Relaxed surfaces of LiCoC4O4 (P-43m)

Miller indices refer to the conventional cell with roughly a = 5.6 Å. A slab's termination, or an adsorbate's site, needn't be the most stable one. Unless it was free, the lattice is the bulk crystal's, which may come from another functional.

A (111) slab (16 C, 4 Co, 4 Li and 16 O atoms), relaxed in r2SCAN with the first 17 atoms held:
40
Lattice="7.8627 0 0 3.9314 6.8093 0 0 0 28.1893" pbc="T T F"
C 7.863 4.54 11.403
Li 3.931 2.27 11.529
Co 7.863 4.54 13.134
O 3.931 2.27 13.45
C 7.863 2.907 13.712
C 6.449 5.356 13.712
C 9.277 5.356 13.712
O 7.863 1.811 14.099
O 5.499 5.904 14.099
O 10.226 5.904 14.099
C 3.931 2.27 14.613
Li 0 0 14.739
Co 3.931 2.27 16.344
O 0 0 16.66
C 3.931 0.637 16.922
C 2.518 3.086 16.922
C 5.345 3.086 16.922
O 0 0 7.26
C 0 0 8.402
Co 0 0 10.181
O 7.863 4.54 10.262
C 1.408 0.813 10.726
C 6.455 0.813 10.726
C 3.931 5.184 10.726
O 2.352 1.358 11.15
O 5.511 1.358 11.15
O 3.931 4.094 11.15
Li 7.863 4.54 16.208
O 6.322 3.65 17.212
O 9.403 3.65 17.212
O 7.863 6.318 17.212
C 0 0 17.821
Li 3.931 2.27 19.372
Co 0 0 19.534
C 1.44 0.832 20.002
C 6.422 0.832 20.002
C 3.931 5.146 20.002
O 2.435 1.406 20.191
O 5.427 1.406 20.191
O 3.931 3.997 20.191

A (100) slab (24 C, 6 Co, 6 Li and 24 O atoms), relaxed in r2SCAN:
60
Lattice="7.8627 0 0 0 7.8627 0 0 0 30.7394" pbc="T T F"
O 1.981 3.897 7.722
Li 7.79 6.372 8.349
O 1.474 7.506 8.279
O 6.235 7.488 8.259
C 1.18 4.05 8.532
O 5.13 4.128 8.66
C 2.442 7.712 8.898
C 5.275 7.706 8.886
C 6.198 4.18 9.082
Co 7.814 4.233 9.785
Co 3.864 0.042 9.861
C 3.866 1.56 10.705
C 0.092 2.808 10.754
C 0.153 5.602 10.814
C 3.875 6.607 11
O 3.867 2.555 11.306
O 0.188 1.851 11.408
O 0.272 6.509 11.542
O 3.886 5.711 11.74
Li 0.261 0.288 12.558
Li 3.955 3.989 12.583
O 6.536 0.275 13.65
O 5.582 3.886 13.592
O 1.815 0.307 13.688
O 2.441 3.88 13.758
C 5.592 0.269 14.33
C 6.508 3.915 14.295
C 2.767 0.282 14.356
C 1.47 3.912 14.397
Co 4.189 0.261 15.345
Co 0.022 3.954 15.344
C 7.845 5.404 16.289
C 4.213 6.703 16.335
C 4.197 1.666 16.357
C 7.843 2.579 16.395
O 7.813 6.376 16.926
O 4.204 2.611 17.036
O 4.24 5.753 17.005
O 7.813 1.654 17.099
Li 0.054 0.025 18.105
Li 4.215 4.196 18.131
O 1.773 7.817 18.952
O 2.572 4.202 19.145
O 5.777 4.117 19.283
O 6.481 7.795 19.379
C 2.671 7.803 19.69
C 6.735 4.019 19.936
C 1.666 4.081 19.874
C 5.487 7.792 19.981
Co 3.97 7.789 20.828
Co 0.298 3.877 20.904
C 0.246 2.26 21.606
C 3.772 1.336 21.805
C 3.779 6.365 21.788
O 0.194 1.192 22.026
C 0.114 5.104 22.159
Li 2.439 3.85 22.337
O 3.554 2.295 22.434
O 3.574 5.396 22.406
O 7.823 5.903 22.971

A (110) slab (12 C, 3 Co, 3 Li and 12 O atoms), relaxed in r2SCAN:
30
Lattice="5.5598 0 0 0 7.8627 0 0 0 26.6494" pbc="T T F"
O 0.982 0 7.068
C 1.691 0 7.97
C 3.771 1.399 9.326
O 4.469 2.338 9.325
O 4.469 5.525 9.325
C 3.771 6.464 9.326
Co 2.772 0 9.373
Li 5.385 3.931 9.638
C 1.793 0 10.792
O 1.183 3.931 10.955
O 1.15 0 11.765
C 1.852 3.931 11.909
Li 0.072 0 13.325
O 4.503 1.56 13.325
C 3.839 2.511 13.325
Co 2.843 3.931 13.325
C 3.839 5.352 13.325
O 4.503 6.303 13.325
C 1.852 3.931 14.741
O 1.15 0 14.884
O 1.183 3.931 15.695
C 1.793 0 15.857
Li 5.385 3.931 17.011
Co 2.772 0 17.277
C 3.771 1.399 17.323
O 4.469 2.338 17.325
O 4.469 5.525 17.325
C 3.771 6.464 17.323
C 1.691 0 18.68
O 0.982 0 19.581

A (221) slab (24 C, 6 Co, 6 Li and 24 O atoms), relaxed in r2SCAN with the first 30 atoms held:
60
Lattice="7.8627 0 0 3.9314 11.7941 0 0 0 27.7827" pbc="T T F"
O 3.931 10.741 11.486
Co 7.863 6.552 11.668
C 7.863 11.323 11.855
C 6.449 7.495 12.002
C 9.277 7.495 12.002
O 5.499 8.128 12.226
O 10.226 8.128 12.226
O 3.931 4.454 12.59
Li 3.931 9.173 12.595
C 7.863 5.138 12.668
O 7.863 4.189 13.34
Co 3.931 0 13.522
C 3.931 4.771 13.709
C 2.518 0.943 13.855
C 5.345 0.943 13.855
O 1.568 1.576 14.079
O 6.295 1.576 14.079
Li 7.863 2.621 14.448
O 3.931 9.696 14.443
C 7.863 10.38 14.522
O 7.863 9.431 15.193
Co 3.931 5.242 15.375
C 3.931 10.012 15.562
C 2.518 6.184 15.708
C 5.345 6.184 15.708
O 6.295 6.817 15.932
O 9.431 6.817 15.932
O 7.863 3.144 16.296
Li 7.863 7.863 16.302
C 3.931 3.828 16.375
O 7.863 0.561 7.109
C 7.863 0.876 8.208
O 7.863 5.727 8.875
Co 7.863 1.374 9.911
C 7.863 6.061 9.971
C 1.395 2.334 10.179
C 6.467 2.334 10.179
O 2.328 3.018 10.367
O 5.535 3.018 10.367
Li 3.931 3.838 10.758
O 7.863 11.004 10.758
C 3.931 11.721 10.849
Li 3.931 0.945 16.326
O 3.931 2.825 16.966
Co 3.931 10.508 17.211
O 2.422 0.285 17.347
O 5.44 0.285 17.347
C 7.863 3.368 17.439
C 5.367 11.464 17.37
C 10.358 11.464 17.37
C 3.931 9.11 18.223
O 3.931 8.12 18.844
Co 7.863 3.792 19.108
Li 3.931 6.272 19.219
C 6.458 4.717 19.437
C 9.267 4.717 19.437
O 2.343 5.4 19.599
O 5.52 5.4 19.599
C 7.863 2.304 20.077
O 7.863 1.341 20.699
